Relaxed point defects in LaAgAs2 (Pbcm)

Each is one defect in a periodic cell, named by the atoms that it adds and removes. Nearby atoms may have rearranged, and its site needn't be the most stable one. Unless it was free, the lattice is the bulk crystal's, which may come from another functional.

One Ag vacancy (Ag15As32La16), relaxed in r2SCAN:
63
Lattice="-5.8663 0 5.8361 -11.7326 0 0 -23.4652 -21.5211 0" pbc="T T T"
Ag -27.788 -16.141 0
Ag -24.735 -16.141 0
Ag -19.029 -16.141 0
Ag -16.232 -5.38 0
Ag -13.278 -5.38 0
Ag -10.367 -5.38 0
Ag -7.411 -5.38 0
As -21.77 -10.813 0.203
As -15.906 -10.809 0.204
As -7.558 -0.023 0.208
As -1.693 -0.02 0.208
La -23.38 -19.009 1.447
La -20.466 -13.395 1.444
La -29.277 -19.038 1.479
As -32.182 -17.927 1.458
As -26.318 -17.939 1.456
As -23.379 -14.321 1.458
As -17.511 -14.312 1.456
La -26.3 -13.361 1.474
La -17.673 -8.321 1.459
La -11.806 -8.321 1.458
As -20.616 -7.207 1.459
As -14.749 -7.208 1.458
As -11.82 -3.528 1.46
As -5.952 -3.528 1.459
La -14.749 -2.558 1.461
La -8.884 -2.565 1.459
As -21.768 -10.815 2.709
As -15.906 -10.807 2.712
As -13.422 -0.011 2.715
As -7.56 -0.038 2.713
Ag -21.926 -16.145 2.836
Ag -24.833 -16.153 2.916
Ag -30.699 -16.129 2.92
Ag -19.144 -5.38 2.918
Ag -16.232 -5.38 2.918
Ag -13.277 -5.38 2.918
Ag -10.366 -5.381 2.919
Ag -27.793 -16.136 3
As -33.505 -21.475 3.124
As -27.634 -21.467 3.127
As -19.289 -10.75 3.121
As -25.159 -10.722 3.123
La -32.166 -18.92 4.363
La -26.333 -18.887 4.392
As -35.11 -17.97 4.38
As -29.246 -17.961 4.379
As -26.315 -14.354 4.378
As -20.451 -14.343 4.38
La -29.246 -13.273 4.389
La -23.411 -13.244 4.357
La -20.616 -8.203 4.376
La -14.751 -8.195 4.377
As -23.551 -7.232 4.377
As -17.686 -7.232 4.377
As -14.75 -3.553 4.377
As -8.883 -3.552 4.378
La -17.672 -2.44 4.378
La -11.806 -2.439 4.377
As -39.369 -21.469 5.633
As -33.504 -21.473 5.632
As -25.157 -10.737 5.628
As -19.292 -10.741 5.628
